Relaxed structures: F-43m CuI(110) on F-43m InP(110)

1 cell of CuI(110) on 1 of InP(110), with [1-10] along [1-10]; the film is strained by −1.7% and −1.7% in the plane and +1.7% along its normal. The learned potential PET-MAD placed the film on the substrate, for up to three pairs of terminations. DFT then relaxed up to 6 Å on each side of the interface, with the rest of the substrate held and the rest of the film rigid, and the same atoms of each slab alone.

The interface (9 Cu, 9 I, 11 In and 11 P atoms), relaxed in r2SCAN+rVV10:
40
Lattice="4.162 0 0 0 5.886 0 0 0 53.76" pbc="T T F"
P 2.079 4.235 6.601
In 4.16 5.468 7.262
In 2.084 2.93 8.822
P 0.002 1.466 8.921
P 2.082 4.383 10.955
In 0.002 5.865 11.015
P 0 1.472 13.061
In 2.081 2.943 13.061
In 0 0 15.142
P 2.081 4.415 15.142
P 0 1.472 17.223
In 2.081 2.943 17.223
In 0 0 19.305
P 2.081 4.415 19.305
P 0 1.472 21.386
In 2.081 2.943 21.386
In 4.156 5.877 23.449
P 2.075 4.404 23.478
P 4.15 1.484 25.521
In 2.069 2.952 25.593
In 4.145 5.69 27.403
P 2.064 4.323 27.737
Cu 2.056 3.101 29.557
I 4.137 1.487 29.852
I 2.048 4.334 31.904
Cu 4.129 5.845 31.936
I 4.122 1.397 34.076
Cu 2.041 2.916 34.055
I 2.038 4.331 36.212
Cu 4.119 5.848 36.212
I 4.119 1.388 38.365
Cu 2.037 2.905 38.365
I 2.038 4.331 40.517
Cu 4.119 5.848 40.517
I 4.122 1.439 42.629
Cu 2.041 2.957 42.743
I 2.046 4.481 44.782
Cu 4.134 0.276 44.938
Cu 2.013 2.172 45.902
I 4.096 1.45 47.176

The strained slab of F-43m CuI(110) alone (9 Cu and 9 I atoms), relaxed in r2SCAN+rVV10:
18
Lattice="4.162 0 0 0 5.886 0 0 0 30.72" pbc="T T F"
I 3.987 1.452 6.554
Cu 1.894 2.177 7.829
Cu 0.014 0.268 8.78
I 2.053 4.482 8.939
Cu 2.029 2.952 10.977
I 4.11 1.439 11.09
I 2.031 4.331 13.202
Cu 4.111 5.848 13.202
I 4.112 1.388 15.354
Cu 2.03 2.905 15.354
I 2.031 4.331 17.507
Cu 4.111 5.848 17.507
I 4.114 1.439 19.618
Cu 2.034 2.957 19.732
I 2.039 4.481 21.771
Cu 4.127 0.276 21.927
Cu 2.006 2.172 22.891
I 4.089 1.45 24.166
